Relaxed structures from a DFT study of a Ga vacancy near the interface of Al2O3 on GaN(0001)

They can include metastable forms and reference structures, such as a clean host or a free molecule. Learned potentials proposed many of the starting structures, and made any amorphous part.

A periodic cell (Al104Ga149H8N150O158, charge +2, net moment 1 μB), relaxed in HSE06:
569
Lattice="11.037 11.47 0 -11.92 11.47 0 -0.3313 -0.3754 23.6772" pbc="T T T"
N -4.049 16.965 0.035
N 0.358 21.565 0.036
N 2.534 4.007 0.088
N -0.52 4.79 0.143
N -3.612 5.502 0.05
N 0.8 10.09 0.055
N -3.169 13.922 0.103
N 8.304 13.928 0.124
N 2.088 15.474 0.085
N -0.956 16.256 0.121
N 0.34 1.694 0.199
N 4.755 6.261 0.176
N 6.97 8.548 0.157
N -4.512 8.563 0.153
N -7.57 9.37 0.185
N 3.908 9.358 0.208
N -5.377 11.647 0.236
N 6.103 11.641 0.241
N -0.098 13.16 0.199
N 4.31 17.741 0.169
N 1.686 7.066 0.27
N -1.428 7.839 0.298
N -2.316 10.899 0.261
N 9.162 10.887 0.292
N 1.248 18.538 0.252
N -1.865 19.301 0.274
Ga -8.929 10.634 0.742
Ga -6.755 12.959 0.676
Ga 4.725 12.952 0.685
Ga -9.757 13.667 0.706
Ga 1.72 13.666 0.713
Ga -4.557 15.21 0.668
Ga 6.918 15.211 0.679
Ga -0.999 3.012 0.783
Ga 1.232 5.246 0.813
Ga -1.897 6.013 0.815
Ga -4.921 6.76 0.773
Ga 3.486 7.566 0.834
Ga -5.808 9.836 0.828
Ga 5.676 9.825 0.833
Ga 2.552 10.626 0.758
Ga -0.511 11.343 0.801
Ga -3.616 12.203 0.847
Ga -1.44 14.483 0.77
Ga -7.6 15.938 0.756
Ga 3.871 15.948 0.754
Ga 0.787 16.721 0.802
Ga -2.338 17.477 0.793
Ga -5.357 18.215 0.775
Ga 3.043 19.051 0.818
Ga -0.096 19.835 0.827
Ga -0.947 22.814 0.801
Ga 0.345 8.361 0.852
Ga -2.789 9.096 0.882
Ga 8.694 9.078 0.88
Ga 7.864 12.2 0.857
N 2.111 2.217 2.675
N -0.978 2.988 2.73
N 4.305 4.504 2.716
N -4.948 6.804 2.735
N 6.527 6.8 2.732
N -8.937 10.638 2.706
N 2.538 10.639 2.72
N -0.527 11.391 2.746
N 10.953 11.391 2.741
N -6.735 12.928 2.666
N 4.742 12.928 2.671
N 1.671 13.687 2.682
N -1.421 14.457 2.722
N -4.526 15.211 2.671
N 6.952 15.215 2.678
N 3.866 15.976 2.716
N 0.786 16.749 2.742
N -2.31 17.501 2.744
N 1.227 5.281 2.753
N -1.867 6.036 2.768
N 3.433 7.576 2.768
N 0.352 8.35 2.788
N -2.754 9.109 2.813
N 8.721 9.103 2.802
N -5.83 9.871 2.766
N 5.646 9.868 2.768
N -3.632 12.176 2.776
N 7.845 12.176 2.782
N 2.997 19.049 2.756
N -0.089 19.817 2.762
Ga -8.491 12.423 3.341
Ga -6.283 14.703 3.333
Ga 5.198 14.702 3.334
Ga 0.353 1.713 3.362
Ga 2.548 3.991 3.365
Ga -0.536 4.764 3.39
Ga -3.641 5.515 3.362
Ga 4.76 6.286 3.363
Ga 1.671 7.059 3.408
Ga -1.42 7.823 3.405
Ga -4.524 8.586 3.404
Ga 6.955 8.581 3.403
Ga -7.611 9.375 3.369
Ga 3.867 9.371 3.379
Ga 0.794 10.133 3.412
Ga -2.301 10.905 3.399
Ga 9.179 10.896 3.392
Ga -5.414 11.673 3.366
Ga 6.066 11.668 3.371
Ga 2.99 12.422 3.35
Ga -0.091 13.186 3.359
Ga -3.199 13.971 3.366
Ga 8.284 13.969 3.372
Ga 2.106 15.465 3.359
Ga -0.982 16.239 3.377
Ga -4.082 16.984 3.353
Ga 4.322 17.761 3.358
Ga 1.23 18.533 3.386
Ga -1.863 19.289 3.381
Ga 0.353 21.599 3.395
N 0.341 1.717 5.319
N -2.745 2.495 5.329
N 2.529 4.009 5.321
N -0.542 4.769 5.342
N -3.637 5.539 5.321
N -6.718 6.315 5.316
N 4.745 6.315 5.314
N 6.955 8.611 5.346
N -7.615 9.381 5.323
N 3.852 9.386 5.332
N 9.178 10.903 5.34
N -5.409 11.675 5.322
N 6.068 11.674 5.322
N -8.505 12.431 5.301
N 2.976 12.433 5.314
N -0.103 13.192 5.323
N -3.194 13.964 5.327
N -6.291 14.721 5.294
N 5.198 14.718 5.297
N 2.095 15.481 5.32
N -0.987 16.248 5.331
N -4.084 17.012 5.305
N 1.219 18.539 5.334
N -1.866 19.304 5.329
N 0.338 21.6 5.338
N 1.653 7.071 5.358
N -1.416 7.837 5.375
N -4.517 8.612 5.356
N 0.778 10.144 5.365
N -2.3 10.912 5.355
Ga 4.298 4.529 5.933
Ga 6.514 6.819 5.947
Ga -8.052 7.592 5.941
Ga -6.746 12.946 5.942
Ga 4.74 12.943 5.948
Ga -4.531 15.238 5.941
Ga 3.871 15.994 5.92
Ga -2.324 17.525 5.948
Ga -0.095 -0.061 5.982
Ga 2.096 2.229 5.975
Ga -0.975 2.984 5.98
Ga -4.078 3.757 5.953
Ga 1.217 5.284 5.997
Ga -1.872 6.032 5.954
Ga -4.95 6.819 5.957
Ga 3.425 7.594 5.964
Ga 0.359 8.361 6.003
Ga -2.746 9.13 5.961
Ga 8.735 9.116 5.963
Ga -5.854 9.895 5.957
Ga 5.622 9.89 5.958
Ga -8.942 10.655 5.965
Ga 2.541 10.661 5.989
Ga -0.54 11.423 5.996
Ga -3.644 12.18 5.963
Ga 7.843 12.173 5.953
Ga 1.657 13.702 5.968
Ga -1.426 14.468 5.963
Ga 0.773 16.761 5.97
Ga -0.107 19.818 5.971
N -0.087 -0.065 7.938
N 2.083 2.236 7.936
N -0.973 2.982 7.945
N -4.074 3.77 7.909
N 4.283 4.554 7.876
N -1.877 6.043 7.924
N -4.933 6.848 7.918
N 6.513 6.848 7.89
N -8.056 7.601 7.894
N 3.408 7.622 7.904
N -2.728 9.143 7.941
N 8.745 9.125 7.913
N -5.854 9.908 7.916
N 5.606 9.911 7.909
N -8.954 10.657 7.916
N -3.642 12.168 7.932
N 7.843 12.172 7.907
N -6.763 12.955 7.891
N 4.724 12.955 7.899
N 1.643 13.716 7.935
N -1.429 14.474 7.925
N -4.534 15.249 7.892
N 3.87 16.013 7.868
N 0.759 16.772 7.944
N -2.338 17.536 7.896
N -0.111 19.818 7.924
N 1.192 5.294 7.954
N 0.35 8.394 7.989
N 2.515 10.681 7.958
N -0.542 11.437 7.972
Ga -1.42 7.828 8.425
Ga -2.749 2.479 8.538
Ga -6.719 6.33 8.48
Ga 4.738 6.344 8.508
Ga 6.96 8.645 8.501
Ga -4.51 8.654 8.518
Ga -7.632 9.392 8.527
Ga -5.438 11.709 8.545
Ga 6.066 11.697 8.532
Ga -3.212 13.972 8.512
Ga -6.319 14.748 8.493
Ga 5.184 14.734 8.504
Ga 2.117 15.501 8.516
Ga -1.041 16.275 8.546
Ga -4.102 17.043 8.539
Ga 1.222 18.572 8.547
Ga 0.34 1.695 8.619
Ga 2.543 4.021 8.566
Ga -0.569 4.768 8.595
Ga -3.638 5.546 8.564
Ga 1.674 7.079 8.639
Ga 3.841 9.395 8.555
Ga -10.702 10.117 8.594
Ga 0.773 10.179 8.629
Ga -2.295 10.928 8.589
Ga 9.183 10.909 8.563
Ga -8.517 12.434 8.574
Ga 2.973 12.46 8.59
Ga -0.113 13.219 8.608
Ga -1.873 19.298 8.566
N -6.695 6.349 10.41
N 4.759 6.377 10.431
N 6.97 8.706 10.433
N -6.327 14.77 10.417
N 5.173 14.753 10.443
N -2.753 2.484 10.479
N 2.572 3.991 10.527
N -3.67 5.541 10.54
N 1.726 6.997 10.527
N -1.315 7.607 10.52
N -4.482 8.709 10.475
N -7.644 9.394 10.474
N 3.798 9.442 10.516
N 9.206 10.92 10.512
N 6.048 11.74 10.475
N -5.472 11.751 10.501
N -8.544 12.415 10.528
N -3.221 13.983 10.453
N 2.143 15.53 10.475
N -1.077 16.302 10.519
N -4.13 17.057 10.499
N 1.243 18.562 10.528
N -1.87 19.275 10.522
N 0.336 1.649 10.615
N -0.61 4.737 10.582
N -10.689 10.055 10.557
O 0.827 10.53 10.578
N -2.239 10.951 10.586
N 2.96 12.511 10.562
N -0.133 13.275 10.606
Ga 0.753 16.764 10.948
N -0.378 8.156 11.012
Ga 5.62 9.951 11.04
Ga -4.577 15.259 11.015
Ga -1.005 2.914 11.149
Ga -4.113 3.714 11.071
Ga 4.338 4.61 11.073
Ga 1.22 5.286 11.061
Ga -4.97 6.881 11.056
Ga 6.48 6.916 11.063
Ga -8.006 7.607 11.074
Ga 3.395 7.623 11.115
Ga 8.753 9.15 11.079
Ga -5.905 9.963 11.063
Ga -3.711 12.247 11.146
Ga 4.74 13.006 11.143
Ga -1.51 14.524 11.108
Ga 3.918 16.061 11.059
Ga 2.106 2.24 11.203
Ga -8.963 10.642 11.192
Ga 2.58 10.743 11.224
Ga 7.835 12.164 11.153
Ga -6.823 13.048 11.158
Ga 1.657 13.801 11.179
Ga -0.123 19.758 11.226
Ga -2.896 9.345 11.289
Ga -11.999 11.298 11.28
Ga -2.421 17.557 11.254
Ga -1.979 5.832 11.394
Ga -0.563 11.554 11.356
H -3.666 12.048 12.674
H 7.878 12.159 12.696
O -4.899 7.337 12.825
O 6.58 7.453 12.82
O -4.652 14.875 12.823
O 0.613 16.622 12.774
O 1.042 5.005 12.886
O -7.599 7.46 12.873
O 3.888 7.583 12.906
O -2.362 8.83 12.944
O -6.142 9.94 12.887
O 5.391 10.079 12.874
O -7.191 13.477 12.922
O 6.833 14.824 12.903
O 4.235 16.134 12.939
O -7.17 16.287 12.931
O -2.847 20.479 12.91
O 1.817 2.423 13.05
O 4.518 13.157 12.987
O 1.329 14.102 13.014
O -1.615 14.537 13.035
O -1.113 2.969 13.093
O -8.92 10.82 13.083
O -2.927 17.641 13.114
O -0.224 19.405 13.144
O -0.693 22.215 13.075
O -2.456 6.045 13.207
O 2.562 10.971 13.178
O -0.45 11.528 13.441
Al -3.777 19.188 13.646
Al -3.377 7.561 13.703
Al -6.337 14.806 13.73
Al -0.083 15.244 13.711
Al 0.5 3.539 13.822
O 0.259 7.816 13.766
Al -6.196 8.319 13.812
Al 5.309 8.438 13.808
Al 5.12 14.674 13.762
Al -2.778 2.854 13.878
Al 4.052 6.133 13.908
Al -7.335 10.812 13.944
Al 4.281 11.023 13.893
Al -3.302 14.401 13.888
Al 3.548 17.495 13.907
Al 0.383 17.94 13.911
Al -1.353 20.724 14.047
Al 0.861 6.278 14.092
Al -10.353 11.175 14.29
Al 1.158 11.174 14.284
Al -0.977 8.858 14.366
Al -9.038 13.854 14.496
O -3.276 12.75 14.643
Al 2.16 14.056 14.557
O -0.786 16.792 14.728
O 2.501 6.092 14.798
O 8.138 12.769 14.776
O 1.956 17.668 14.751
O -0.322 5.108 14.902
O -4.531 8.528 14.856
O 6.983 8.631 14.856
O -6.44 11.938 14.946
Al -1.745 11.851 14.865
Al -2.624 17.235 14.902
Al -2.157 5.641 15.011
O -6.405 6.786 15.039
O -7.234 9.357 14.983
O 4.301 9.533 14.96
O -7.733 14.997 15.024
O 3.583 14.988 15.037
O 0.39 0.812 15.133
O 5.092 6.93 15.057
O -5.164 14.406 15.14
O -2.311 19.104 15.104
O -2.579 3.937 15.212
O -1.988 7.543 15.193
O -2.063 10.148 15.162
O 9.446 10.261 15.222
O 4.84 12.057 15.222
O -8.907 12.201 15.223
O -2.902 15.488 15.163
O 0.264 21.14 15.226
O 6.107 14.408 15.286
O 0.708 14.821 15.332
O 1.403 3.122 15.374
O 0.614 9.898 15.357
Al 9.687 11.985 15.355
O 1.686 12.517 15.369
Al -4.917 12.582 15.504
Al 6.528 12.631 15.644
O -3.979 5.878 15.728
O -4.412 17.37 15.669
Al -3.545 9.561 15.932
Al 7.994 9.607 15.95
Al -5.022 7.254 16.145
Al 6.52 7.317 16.122
Al -4.046 4.156 16.346
O -1.157 12.762 16.292
Al -4.418 15.633 16.298
O -4.334 10.999 16.406
Al 2.464 6.471 16.521
O 7.184 11.04 16.53
Al -7.429 12.293 16.479
Al -0.6 16.392 16.506
Al 1.95 17.913 16.517
Al 0.652 1.946 16.624
Al 4.089 9.161 16.632
Al 0.472 13.444 16.636
Al -0.137 5.017 16.687
Al -7.446 9.117 16.678
Al -7.557 15.393 16.745
O -1.141 1.422 16.832
O -8.954 8.184 16.831
O 2.576 8.238 16.759
Al 3.914 15.398 16.758
O 0.792 6.43 16.901
Al 0.982 9.128 16.909
Al 4.234 12.335 16.86
O -2.177 17.221 16.917
O 0.309 17.768 16.934
Al 0.531 20.626 16.879
O -1.744 5.769 16.991
Al -2.292 19.011 17.049
Al -1.931 7.542 17.139
O -3.56 8.255 17.133
O -5.745 12.878 17.132
O -3.943 19.711 17.088
O -6.201 7.989 17.346
O -8.084 13.803 17.306
O 3.277 5.199 17.434
O 5.324 8.053 17.35
O -0.712 8.821 17.421
O -7.492 10.731 17.444
O 5.834 12.912 17.355
O 3.383 13.805 17.377
O -5.956 15.91 17.368
O 5.476 15.937 17.426
O 2.814 16.657 17.408
O -1.134 20.325 17.419
O -0.015 3.5 17.539
O 3.996 10.718 17.54
O -0.5 14.886 17.469
Al -2.102 13.8 17.714
O -3.306 15.127 17.696
O -2.964 3.767 17.812
Al -4.727 11.779 17.949
Al -1.853 2.439 18.042
Al 6.825 11.743 18.125
O -10.407 12.83 18.107
O 1.12 12.873 18.221
O -3.187 12.468 18.332
O 1.566 9.822 18.492
O -9.921 9.857 18.465
Al -2.808 16.68 18.646
Al -2.414 5.287 18.736
O 8.135 12.614 18.769
O -1.793 7.172 19.016
Al -8.588 13.778 18.994
O -2.198 18.619 18.954
Al -6.42 7.664 19.079
Al 5.081 7.653 19.064
Al -1.174 9.286 19.116
Al 2.87 13.789 19.115
Al -1.62 20.759 19.097
O -5.517 10.816 19.204
Al -10.369 11.443 19.212
Al 1.122 11.413 19.248
Al -6 16.075 19.194
O 8.698 10.08 19.323
Al -7.354 10.657 19.349
O 5.952 10.739 19.278
O -0.6 10.987 19.277
O 1.68 15.156 19.341
Al 5.45 16.098 19.256
O -1.052 22.465 19.324
Al 0.34 3.448 19.416
O 2.153 3.655 19.357
Al 2.96 5.294 19.384
O 4.681 5.985 19.414
O -7.731 8.821 19.403
O -2.766 10.074 19.374
Al 4.136 10.594 19.445
O -1.336 13.58 19.372
Al -0.137 14.875 19.396
O -1.174 16.366 19.429
Al 2.479 16.788 19.381
O 4.2 17.467 19.441
O -0.874 2.175 19.54
O -0.75 4.934 19.453
O 1.692 6.615 19.469
O 3.75 8.773 19.456
O 1.25 18.114 19.453
Al -2.048 11.933 19.599
O 3.006 12.028 19.629
O -8.507 12.06 19.599
Al 1.497 19.916 19.642
O -3.937 5.184 19.732
Al 1.947 8.412 19.679
Al 9.471 11.963 19.721
O -7.099 14.731 19.678
O 4.375 14.731 19.724
O -4.335 16.588 19.66
Al -0.187 6.635 19.827
Al -0.628 18.095 19.772
O -4.993 8.098 19.936
Al 7.157 9.616 19.877
Al -4.353 9.678 19.857
O 6.502 8.048 19.95
O 0.117 8.462 20.076
O -0.328 19.942 20.063
O -10.324 11.188 21.136
O 1.151 11.165 21.145
O 0.555 3.632 21.329
O 3.076 5.116 21.304
O -7.475 10.618 21.315
O -2.63 12.095 21.325
O -5.173 13.561 21.325
O 0.083 15.027 21.313
O 2.599 16.587 21.311
O 3.991 10.586 21.362
O 8.888 12.08 21.431
O 6.302 13.56 21.365
O 2.033 8.633 21.492
O -9.436 8.659 21.459
O -8.504 13.746 21.548
O 2.928 13.735 21.509
O -6.086 16.239 21.52
O 5.37 16.246 21.539
O -1.131 17.758 21.526
O -2.503 3.851 21.599
O -0.703 6.305 21.562
O 7.278 9.713 21.637
O -4.231 9.754 21.626
Al -6.666 14.408 21.56
Al 4.815 14.412 21.594
O -2.936 15.306 21.58
Al -4.291 16.58 21.631
Al -3.866 5.13 21.678
O -3.457 6.924 21.733
O -6.652 7.64 21.74
O -1.431 9.261 21.746
Al -8.739 11.919 21.678
Al 2.732 11.901 21.701
O -3.883 18.366 21.712
O -1.873 20.723 21.739
O 4.837 7.624 21.761
Al 0.48 9.579 21.796
Al 0.042 21.065 21.766
Al 2.254 3.636 21.88
Al -0.86 4.511 21.942
Al 6.643 8.038 21.905
Al -4.848 8.071 21.892
Al -3.567 13.597 21.895
Al 7.916 13.597 21.917
Al 1.781 15.102 21.88
Al -1.3 15.973 21.916
Al 4.501 5.878 21.994
Al -7.812 9.007 22.008
Al 3.664 8.968 22.038
Al 4.031 17.364 21.984
Al -1.847 7.523 22.149
Al -2.706 10.482 22.112
Al -2.272 18.976 22.123
Al 8.78 10.457 22.156
H -0.015 1.301 22.858
H 1.35 6.721 22.929
H -5.675 11.239 22.894
H 5.805 11.236 22.899
H -0.444 12.772 22.857
H 0.913 18.188 22.911
N -6.652 14.337 23.647
N -8.82 11.985 23.652
N 2.657 11.982 23.661
N 4.814 14.337 23.652
